Relaxed surfaces of Mo4CdSnB4 (I-42m)

Miller indices refer to the conventional cell with roughly a = 4.4 Å, c = 27.3 Å. A slab's termination, or an adsorbate's site, needn't be the most stable one. Unless it was free, the lattice is the bulk crystal's, which may come from another functional.

A (001) slab (8 B, 2 Cd, 8 Mo and 2 Sn atoms), relaxed in RPBE:
20
Lattice="4.4179 0 0 0 4.4179 0 0 0 25.6117" pbc="T T F"
Sn 2.209 2.209 7.189
Cd 0 0 7.404
Mo 2.209 0 9.466
Mo 0 2.209 9.466
B 2.209 2.209 10.143
B 0 0 10.179
B 1.11 1.11 11.156
B 3.308 3.308 11.156
Mo 3.315 1.103 11.934
Mo 1.103 3.315 11.934
Mo 1.103 1.103 13.678
Mo 3.315 3.315 13.678
B 3.308 1.11 14.456
B 1.11 3.308 14.456
B 0 0 15.432
B 2.209 2.209 15.468
Mo 2.209 0 16.145
Mo 0 2.209 16.145
Cd 0 0 18.208
Sn 2.209 2.209 18.423

A (001) slab with H added as an adsorbate (16 B, 4 Cd, 1 H, 16 Mo and 4 Sn atoms), relaxed in RPBE with the first 20 atoms held:
41
Lattice="4.4179 4.4179 0 -4.4179 4.4179 0 0 0 25.6117" pbc="T T F"
Sn -2.209 2.209 5.939
Sn 2.209 2.209 5.939
Cd 0 0 6.154
Cd 0 4.418 6.154
Mo 0 2.209 8.216
Mo -2.209 4.418 8.216
Mo 2.209 4.418 8.216
Mo 0 6.627 8.216
B 0 0 8.929
B -2.209 2.209 8.893
B 2.209 2.209 8.893
B 0 4.418 8.929
B 1.11 1.11 9.906
B -1.11 3.308 9.906
B 3.308 3.308 9.906
B 1.11 5.528 9.906
Mo -1.103 1.103 10.684
Mo -3.315 3.315 10.684
Mo 1.103 3.315 10.684
Mo -1.103 5.521 10.684
Mo 1.104 1.104 12.426
Mo -1.101 3.316 12.429
Mo 3.313 3.313 12.426
Mo 1.101 5.519 12.43
B 1.107 3.31 13.211
B -1.108 5.525 13.211
B 3.309 5.526 13.199
B 1.108 7.726 13.199
B 0 0 14.19
B 2.209 2.209 14.217
B 0 4.418 14.193
B 2.208 6.626 14.22
Mo 0 2.192 14.889
Mo -2.226 4.418 14.889
Mo 2.226 4.417 14.89
Mo -0.001 6.644 14.89
Sn -2.208 2.209 17.026
Sn 2.196 2.196 17.024
Cd 0 4.418 16.968
Cd 4.398 4.398 17.222
H 0.012 0.012 18.955

A (001) slab with H added as an adsorbate (16 B, 4 Cd, 1 H, 16 Mo and 4 Sn atoms), relaxed in RPBE with the first 20 atoms held:
41
Lattice="4.4179 4.4179 0 -4.4179 4.4179 0 0 0 25.6117" pbc="T T F"
Sn -2.209 2.209 5.939
Sn 2.209 2.209 5.939
Cd 0 0 6.154
Cd 0 4.418 6.154
Mo 0 2.209 8.216
Mo -2.209 4.418 8.216
Mo 2.209 4.418 8.216
Mo 0 6.627 8.216
B 0 0 8.929
B -2.209 2.209 8.893
B 2.209 2.209 8.893
B 0 4.418 8.929
B 1.11 1.11 9.906
B -1.11 3.308 9.906
B 3.308 3.308 9.906
B 1.11 5.528 9.906
Mo -1.103 1.103 10.684
Mo -3.315 3.315 10.684
Mo 1.103 3.315 10.684
Mo -1.103 5.521 10.684
Mo 1.101 1.1 12.427
Mo -1.105 3.313 12.437
Mo 3.317 3.317 12.427
Mo 1.105 5.522 12.437
B -1.11 1.11 13.215
B -3.308 3.308 13.215
B 1.105 3.313 13.201
B -1.105 5.523 13.201
B 0 -0.001 14.185
B -2.209 2.209 14.229
B 2.209 2.209 14.152
B 0 4.418 14.187
Mo 0.007 2.207 14.91
Mo -2.211 4.425 14.909
Mo 2.211 4.411 14.91
Mo -0.006 6.628 14.91
Cd -0.001 0 16.947
Sn 2.207 2.211 16.933
Cd -0.002 4.42 16.94
Sn -2.211 2.211 17.237
H 2.206 2.213 18.694
